Relaxed surfaces of Fe2Se3O12 (R-3)

Miller indices refer to the conventional cell with roughly a = 8.5 Å, c = 22.7 Å. A slab's termination, or an adsorbate's site, needn't be the most stable one. Unless it was free, the lattice is the bulk crystal's, which may come from another functional.

A (01-12) slab with H2O added as an adsorbate (8 Fe, 2 H, 49 O and 12 Se atoms), relaxed in r2SCAN+U with the first 19 atoms held:
71
Lattice="8.5255 0 0 0 9.1652 0 0 0 26.8275" pbc="T T F"
O 7.429 7.098 5.623
O 4.476 2.35 6.088
O 7.103 2.36 6.821
Se 7.228 6.6 7.114
Se 5.542 1.914 7.181
O 7.472 4.964 7.304
O 5.627 0.25 7.429
O 5.654 6.718 7.675
O 2.902 0.218 7.752
Fe 8.347 3.396 7.918
O 1.621 4.292 7.884
O 2.907 6.656 7.895
O 0.665 1.575 8.042
Fe 4.361 8.068 8.038
O 8.256 7.384 8.172
O 5.302 2.6 8.684
Se 2.41 5.397 8.828
Se 1.878 0.859 8.871
O 7.949 3.406 9.793
O 3.714 4.712 9.537
O 2.644 1.969 9.801
O 4.417 8.243 9.945
O 1.322 8.881 9.913
O 1.407 5.944 10.023
Fe 0.003 7.404 10.103
Fe 4.299 2.934 10.298
O 7.157 5.96 10.369
O 7.041 8.775 10.366
Se 7.27 4.415 10.926
Se 5.531 8.922 10.985
O 5.194 1.343 11.192
O 5.749 3.943 11.279
O 3.203 3.395 11.941
O 0.28 7.423 12.115
O 8.261 4.266 12.21
O 5.368 8.143 12.408
O 2.804 7.722 13.031
O 3.291 1.126 13.399
Se 3.049 2.751 13.435
Se 1.287 7.241 13.382
O 1.503 2.946 13.95
O 1.383 5.7 13.939
Fe 4.261 8.686 14.065
Fe 0.017 4.235 14.2
O 7.156 5.701 14.28
O 7.226 2.758 14.402
O 4.163 3.497 14.404
O 5.934 0.493 14.46
O 0.663 8.239 14.563
O 4.814 6.854 14.682
Se 6.656 1.607 15.425
Se 6.118 6.234 15.443
O 3.524 8.785 15.896
O 0.213 4.275 16.173
O 7.861 0.894 16.275
O 2.757 2.159 16.387
Fe 4.172 3.622 16.402
O 2.815 5.025 16.385
O 5.643 5.016 16.431
O 6.859 7.399 16.361
Fe 0.141 8.223 16.388
O 5.612 2.226 16.531
Se 2.938 0.649 17.065
Se 1.331 5.042 17.135
O 0.918 6.645 17.194
O 1.429 0.074 17.437
O 3.841 0.708 18.393
O 4.088 3.475 18.461
O 1.424 4.393 18.599
H 4.133 2.519 18.687
H 3.205 3.785 18.757

A (01-12) slab with NH3 added as an adsorbate (8 Fe, 3 H, 1 N, 48 O and 12 Se atoms), relaxed in r2SCAN+U with the first 19 atoms held:
72
Lattice="8.5255 0 0 0 9.1652 0 0 0 26.8275" pbc="T T F"
O 7.429 7.098 5.623
O 4.476 2.35 6.088
O 7.103 2.36 6.821
Se 7.228 6.6 7.114
Se 5.542 1.914 7.181
O 7.472 4.964 7.304
O 5.627 0.25 7.429
O 5.654 6.718 7.675
O 2.902 0.218 7.752
Fe 8.347 3.396 7.918
O 1.621 4.292 7.884
O 2.907 6.656 7.895
O 0.665 1.575 8.042
Fe 4.361 8.068 8.038
O 8.256 7.384 8.172
O 5.302 2.6 8.684
Se 2.41 5.397 8.828
Se 1.878 0.859 8.871
O 7.949 3.406 9.793
O 3.726 4.716 9.52
O 2.648 1.968 9.802
O 4.414 8.262 9.941
O 1.324 8.881 9.915
O 1.414 5.941 10.03
Fe 0.013 7.399 10.127
Fe 4.3 2.945 10.285
O 7.164 5.957 10.375
O 7.048 8.762 10.363
Se 7.271 4.411 10.928
Se 5.538 8.934 10.972
O 5.243 1.364 11.162
O 5.745 3.949 11.281
O 3.156 3.47 11.906
O 8.27 4.244 12.203
O 0.24 7.412 12.163
O 5.351 8.151 12.394
O 3.287 1.094 13.138
O 2.724 7.706 13.098
Se 2.984 2.687 13.328
Se 1.202 7.239 13.476
O 1.483 2.857 13.958
O 1.343 5.668 13.971
Fe 4.221 8.669 14.003
Fe 8.52 4.223 14.193
O 7.061 5.631 14.229
O 7.197 2.735 14.351
O 4.112 3.351 14.363
O 5.895 0.465 14.509
O 4.741 6.855 14.722
O 0.539 8.162 14.673
Se 6.676 1.592 15.409
Se 6.062 6.185 15.415
O 3.257 9.03 15.631
O 0.223 4.225 16.144
O 7.911 0.924 16.242
Fe 4.17 3.532 16.263
O 5.579 4.937 16.378
O 6.821 7.276 16.379
O 5.654 2.229 16.541
Fe 0.092 8.221 16.64
O 2.838 4.858 16.652
O 2.968 2.178 16.965
Se 3.075 0.511 17.148
O 1.015 6.601 17.142
Se 1.267 4.963 17.218
O 1.546 0.068 17.59
O 4.201 0.05 18.184
H 6.668 8.68 18.446
N 7.659 8.472 18.553
O 1.069 4.395 18.691
H 8.106 0.071 19.047
H 7.748 7.629 19.112

A (01-12) slab with NH3 added as an adsorbate (8 Fe, 3 H, 1 N, 48 O and 12 Se atoms), relaxed in r2SCAN+U with the first 19 atoms held:
72
Lattice="8.5255 0 0 0 9.1652 0 0 0 26.8275" pbc="T T F"
O 7.429 7.098 5.623
O 4.476 2.35 6.088
O 7.103 2.36 6.821
Se 7.228 6.6 7.114
Se 5.542 1.914 7.181
O 7.472 4.964 7.304
O 5.627 0.25 7.429
O 5.654 6.718 7.675
O 2.902 0.218 7.752
Fe 8.347 3.396 7.918
O 1.621 4.292 7.884
O 2.907 6.656 7.895
O 0.665 1.575 8.042
Fe 4.361 8.068 8.038
O 8.256 7.384 8.172
O 5.302 2.6 8.684
Se 2.41 5.397 8.828
Se 1.878 0.859 8.871
O 7.949 3.406 9.793
O 3.714 4.712 9.538
O 2.644 1.969 9.802
O 4.416 8.244 9.944
O 1.322 8.881 9.912
O 1.407 5.944 10.023
Fe 0.002 7.404 10.102
Fe 4.298 2.935 10.3
O 7.156 5.959 10.365
O 7.041 8.776 10.362
Se 7.271 4.416 10.925
Se 5.532 8.923 10.982
O 5.195 1.344 11.191
O 5.751 3.942 11.281
O 3.208 3.405 11.951
O 0.277 7.41 12.11
O 8.267 4.271 12.206
O 5.369 8.143 12.405
O 2.803 7.716 13.016
O 3.293 1.128 13.385
Se 3.056 2.753 13.442
Se 1.286 7.237 13.376
O 1.382 5.7 13.945
O 1.514 2.943 13.975
Fe 4.254 8.686 14.053
Fe 0.018 4.23 14.194
O 7.142 5.689 14.279
O 7.233 2.741 14.367
O 4.166 3.477 14.427
O 5.929 0.482 14.47
O 0.66 8.243 14.547
O 4.809 6.857 14.684
Se 6.669 1.604 15.409
Se 6.115 6.24 15.442
O 3.464 8.792 15.852
O 0.187 4.268 16.165
O 7.885 0.897 16.252
Fe 4.17 3.608 16.439
O 2.79 4.991 16.426
O 6.863 7.407 16.352
Fe 0.152 8.228 16.375
O 2.787 2.156 16.522
O 5.651 2.234 16.53
O 5.633 5.04 16.453
Se 2.955 0.599 17.102
Se 1.293 5.03 17.147
O 0.915 6.646 17.166
O 1.425 0.064 17.463
O 3.899 0.532 18.392
N 4.265 3.537 18.554
O 1.309 4.416 18.624
H 4.392 2.562 18.825
H 3.378 3.864 18.938
H 5.023 4.092 18.935

A (01-12) slab (8 Fe, 48 O and 12 Se atoms), relaxed in r2SCAN+U with the first 19 atoms held:
68
Lattice="8.5255 0 0 0 9.1652 0 0 0 26.8275" pbc="T T F"
O 7.429 7.098 5.623
O 4.476 2.35 6.088
O 7.103 2.36 6.821
Se 7.228 6.6 7.114
Se 5.542 1.914 7.181
O 7.472 4.964 7.304
O 5.627 0.25 7.429
O 5.654 6.718 7.675
O 2.902 0.218 7.752
Fe 8.347 3.396 7.918
O 1.621 4.292 7.884
O 2.907 6.656 7.895
O 0.665 1.575 8.042
Fe 4.361 8.068 8.038
O 8.256 7.384 8.172
O 5.302 2.6 8.684
Se 2.41 5.397 8.828
Se 1.878 0.859 8.871
O 7.949 3.406 9.793
O 3.723 4.715 9.524
O 2.645 1.967 9.806
O 4.417 8.254 9.946
O 1.322 8.88 9.912
O 1.411 5.939 10.026
Fe 0.005 7.397 10.106
Fe 4.296 2.942 10.289
O 7.156 5.952 10.362
O 7.046 8.76 10.373
Se 7.264 4.411 10.928
Se 5.536 8.932 10.982
O 5.239 1.364 11.161
O 5.738 3.95 11.275
O 3.163 3.474 11.921
O 0.271 7.37 12.106
O 8.241 4.255 12.223
O 5.356 8.165 12.413
O 3.278 1.099 13.138
O 2.774 7.675 13.057
Se 2.979 2.693 13.343
Se 1.247 7.215 13.402
O 1.47 2.865 13.958
O 1.354 5.674 13.968
Fe 4.215 8.692 14.036
Fe 8.507 4.23 14.225
O 7.091 5.684 14.302
O 7.195 2.743 14.419
O 4.099 3.349 14.392
O 5.865 0.495 14.534
O 0.56 8.217 14.537
O 4.789 6.927 14.819
Se 6.64 1.602 15.464
Se 6.101 6.233 15.505
O 3.19 9.077 15.616
O 0.248 4.248 16.159
O 7.855 0.884 16.287
Fe 4.154 3.554 16.298
O 5.599 4.976 16.439
O 6.902 7.33 16.447
Fe 0.172 8.23 16.415
O 5.623 2.249 16.587
O 2.853 4.901 16.637
O 2.906 2.212 16.957
O 1.048 6.662 17.033
Se 2.979 0.541 17.149
Se 1.286 5.024 17.214
O 1.418 0.1 17.513
O 4.059 0.056 18.207
O 1.093 4.523 18.704
